Relaxed structures from a DFT study of SiI2OH adsorbed on Ru/Si-terminated CsCl-type RuSi(110)

They can include metastable forms and reference structures, such as a clean host or a free molecule. Learned potentials proposed many of the starting structures, and made any amorphous part.

A slab (HI2ORu32Si33), relaxed in rev-vdW-DF2 with the first 32 atoms held:
69
Lattice="10.1525 0 0 -3.3842 9.5719 0 0 0 22.5" pbc="T T F"
Ru 0.846 1.196 6
Si 3.384 1.196 6
Ru 5.922 1.196 6
Si 8.46 1.196 6
Si 0 3.59 6
Ru 2.538 3.59 6
Si 5.076 3.59 6
Ru 7.614 3.59 6
Ru -0.846 5.982 6
Si 1.692 5.982 6
Ru 4.23 5.982 6
Si 6.768 5.982 6
Si -1.692 8.375 6
Ru 0.846 8.375 6
Si 3.384 8.375 6
Ru 5.922 8.375 6
Si 0 0 8.072
Ru 2.538 0 8.072
Si 5.076 0 8.072
Ru 7.614 0 8.072
Ru -0.846 2.393 8.072
Si 1.692 2.393 8.072
Ru 4.23 2.393 8.072
Si 6.768 2.393 8.072
Si -1.692 4.786 8.072
Ru 0.846 4.786 8.072
Si 3.384 4.786 8.072
Ru 5.922 4.786 8.072
Ru -2.538 7.179 8.072
Si 0 7.179 8.072
Ru 2.538 7.179 8.072
Si 5.076 7.179 8.072
Ru 0.816 1.214 10.128
Ru 5.924 1.198 10.08
Ru 2.49 3.624 10.123
Ru 7.641 3.559 10.11
Ru -0.849 5.982 10.125
Ru 4.235 5.985 10.091
Ru 5.971 8.347 10.125
Ru 0.843 8.378 10.081
Si 3.386 1.202 10.176
Si 8.456 1.179 10.201
Si -0.009 3.565 10.204
Si 5.064 3.585 10.169
Si 1.716 6.008 10.169
Si 6.755 5.979 10.2
Si -1.685 8.387 10.205
Si 3.387 8.377 10.166
Ru 2.567 0.025 12.128
Ru 4.228 2.404 12.118
Ru 5.901 4.743 12.117
Si 8.411 4.769 12.116
Ru 2.551 7.194 12.121
Ru 4.21 9.541 12.113
Ru 9.302 2.376 12.241
Ru 0.807 4.807 12.232
Ru -2.53 7.168 12.231
Si 0.036 7.227 12.157
Si 6.768 9.556 12.237
Si 5.092 0.039 12.333
Si 6.729 2.347 12.268
Si 1.73 2.422 12.273
Si 3.358 4.78 12.296
Si 5.072 7.157 12.279
Si 0.217 4.948 14.467
I -1.961 6.628 14.917
I -0.875 2.655 15.069
H 1.843 5.867 15.711
O 1.079 5.274 15.834

A slab (HI2ORu32Si33), relaxed in rev-vdW-DF2 with the first 32 atoms held:
69
Lattice="10.1525 0 0 -3.3842 9.5719 0 0 0 22.5" pbc="T T F"
Ru 0.846 1.196 6
Si 3.384 1.196 6
Ru 5.922 1.196 6
Si 8.46 1.196 6
Si 0 3.59 6
Ru 2.538 3.59 6
Si 5.076 3.59 6
Ru 7.614 3.59 6
Ru -0.846 5.982 6
Si 1.692 5.982 6
Ru 4.23 5.982 6
Si 6.768 5.982 6
Si -1.692 8.375 6
Ru 0.846 8.375 6
Si 3.384 8.375 6
Ru 5.922 8.375 6
Si 0 0 8.072
Ru 2.538 0 8.072
Si 5.076 0 8.072
Ru 7.614 0 8.072
Ru -0.846 2.393 8.072
Si 1.692 2.393 8.072
Ru 4.23 2.393 8.072
Si 6.768 2.393 8.072
Si -1.692 4.786 8.072
Ru 0.846 4.786 8.072
Si 3.384 4.786 8.072
Ru 5.922 4.786 8.072
Ru -2.538 7.179 8.072
Si 0 7.179 8.072
Ru 2.538 7.179 8.072
Si 5.076 7.179 8.072
Ru 0.821 1.212 10.116
Ru 5.95 1.178 10.118
Ru 2.541 3.587 10.087
Ru 7.641 3.57 10.116
Ru -0.848 5.985 10.088
Ru 4.229 5.987 10.087
Ru 0.847 8.379 10.088
Ru 5.897 8.396 10.118
Si 3.382 1.197 10.183
Si 8.45 1.181 10.213
Si 0.017 3.611 10.168
Si 5.072 3.59 10.182
Si 1.69 5.98 10.171
Si 6.767 5.982 10.182
Si -1.691 8.373 10.184
Si 3.374 8.36 10.195
Ru 4.225 2.392 12.127
Ru 0.848 4.786 12.117
Ru 5.913 4.797 12.126
Ru 2.518 7.154 12.121
Ru 7.612 7.168 12.128
Ru -0.835 9.567 12.129
Si 6.752 2.433 12.237
Ru 9.306 2.391 12.23
Si 5.076 7.162 12.243
Si -3.346 9.566 12.235
Si 1.679 9.567 12.237
Ru 4.22 9.555 12.222
Si 1.691 2.383 12.266
Si 3.386 4.773 12.284
Si 8.447 4.778 12.251
Si -0.014 7.175 12.282
Si 9.22 2.297 14.585
I 7.686 0.095 14.992
H 7.719 3.874 15.163
O 8.479 3.408 15.559
I 1.077 1.742 15.951

A slab (HI2ORu32Si33), relaxed in rev-vdW-DF2 with the first 32 atoms held:
69
Lattice="10.1525 0 0 -3.3842 9.5719 0 0 0 22.5" pbc="T T F"
Ru 0.846 1.196 6
Si 3.384 1.196 6
Ru 5.922 1.196 6
Si 8.46 1.196 6
Si 0 3.59 6
Ru 2.538 3.59 6
Si 5.076 3.59 6
Ru 7.614 3.59 6
Ru -0.846 5.982 6
Si 1.692 5.982 6
Ru 4.23 5.982 6
Si 6.768 5.982 6
Si -1.692 8.375 6
Ru 0.846 8.375 6
Si 3.384 8.375 6
Ru 5.922 8.375 6
Si 0 0 8.072
Ru 2.538 0 8.072
Si 5.076 0 8.072
Ru 7.614 0 8.072
Ru -0.846 2.393 8.072
Si 1.692 2.393 8.072
Ru 4.23 2.393 8.072
Si 6.768 2.393 8.072
Si -1.692 4.786 8.072
Ru 0.846 4.786 8.072
Si 3.384 4.786 8.072
Ru 5.922 4.786 8.072
Ru -2.538 7.179 8.072
Si 0 7.179 8.072
Ru 2.538 7.179 8.072
Si 5.076 7.179 8.072
Ru 0.797 1.231 10.124
Ru 5.948 1.167 10.109
Ru 2.543 3.593 10.091
Ru 7.613 3.588 10.127
Ru -0.849 5.985 10.081
Ru 4.279 5.954 10.125
Ru 0.847 8.377 10.08
Ru 5.893 8.393 10.128
Si 3.371 1.193 10.169
Si 8.451 1.172 10.204
Si 0.024 3.615 10.17
Si 5.064 3.586 10.199
Si 1.695 5.983 10.167
Si 6.775 5.993 10.205
Si -1.691 8.381 10.176
Si 3.38 8.358 10.199
Ru 2.536 0.01 12.118
Ru 4.207 2.351 12.117
Si 6.717 2.373 12.116
Ru 0.86 4.801 12.12
Ru -2.509 7.204 12.128
Ru 2.519 7.15 12.112
Ru 9.272 2.416 12.237
Si -1.655 4.835 12.156
Ru 5.93 4.776 12.232
Si 5.077 7.163 12.236
Ru 4.226 9.556 12.237
Si 0.038 0.028 12.274
Si 1.664 2.384 12.304
Si 3.381 4.765 12.277
Si 0.015 7.217 12.329
Si 1.653 9.528 12.265
Si 8.691 2.583 14.466
I 6.493 4.232 14.931
I 7.571 0.249 15.062
O -0.516 2.977 15.754
H -0.885 3.004 16.651
